Relaxed surfaces of ScRhB2O6 (R-3)

Miller indices refer to the conventional cell with roughly a = 4.7 Å, c = 15.0 Å. A slab's termination, or an adsorbate's site, needn't be the most stable one. Unless it was free, the lattice is the bulk crystal's, which may come from another functional.

A (10-14) slab (8 B, 24 O, 4 Rh and 4 Sc atoms), relaxed in r2SCAN:
40
Lattice="4.7074 0 0 0 7.3666 0 0 0 24.8341" pbc="T T F"
O 3.936 6.68 7.518
O 0.708 2.917 7.559
O 1.327 0.226 8.205
B 4.641 0.216 8.223
O 3.31 3.841 8.236
Rh 2.307 2.039 8.335
B 0 3.789 8.304
Sc 2.409 5.748 8.374
O 3.997 1.091 9.103
O 0.657 4.724 9.111
O 1.69 2.343 10.186
O 3.053 5.969 10.304
Sc 4.688 1.341 11.018
O 3.739 3.238 11.007
B 2.371 3.262 10.971
Rh 0.009 5.029 11.024
O 0.978 6.838 11.058
B 2.348 6.831 11.119
O 1.652 4.081 11.798
O 3.019 0.379 11.888
O 4.042 5.33 12.946
O 0.701 1.628 13.036
B 0.005 6.245 13.715
Rh 2.344 0.68 13.81
O 3.322 2.471 13.827
Sc 2.373 4.368 13.816
O 1.376 6.237 13.776
B 4.69 2.447 13.863
O 4.008 7.106 14.53
O 0.664 3.366 14.648
O 1.696 0.985 15.723
O 3.064 4.618 15.731
B 2.354 1.92 16.531
Rh 0.047 3.67 16.499
Sc 4.652 7.327 16.46
O 3.751 1.868 16.598
O 1.026 5.483 16.629
B 2.42 5.493 16.611
O 1.645 2.792 17.275
O 3.125 6.395 17.316

A (01-12) slab (6 B, 18 O, 3 Rh and 3 Sc atoms), relaxed in r2SCAN:
30
Lattice="4.7074 0 0 0 5.6663 0 0 0 27.6971" pbc="T T F"
O 1.137 4.727 8.662
B 4.568 4.749 9.056
O 3.733 0.221 9.249
O 3.888 3.593 9.463
Sc 4.592 1.792 10.294
Rh 2.36 4.633 10.272
O 1.612 2.776 10.99
O 0.798 0.034 11.161
O 3.683 2.232 12.074
B 2.295 2.27 12.085
B 0.055 5.005 12.084
O 3.397 4.98 12.054
O 1.65 1.691 13.14
O 0.715 4.391 13.126
Rh 0 2.633 13.849
Sc 2.354 5.466 13.849
O 3.992 0.875 14.571
O 3.058 3.575 14.557
O 1.31 0.286 15.643
B 4.652 0.262 15.613
O 1.024 3.034 15.623
B 2.412 2.996 15.612
O 3.909 5.233 16.536
O 3.095 2.491 16.707
Rh 2.347 0.633 17.425
Sc 0.115 3.475 17.403
O 0.82 1.673 18.234
O 0.974 5.045 18.448
B 0.139 0.518 18.642
O 3.571 0.539 19.035
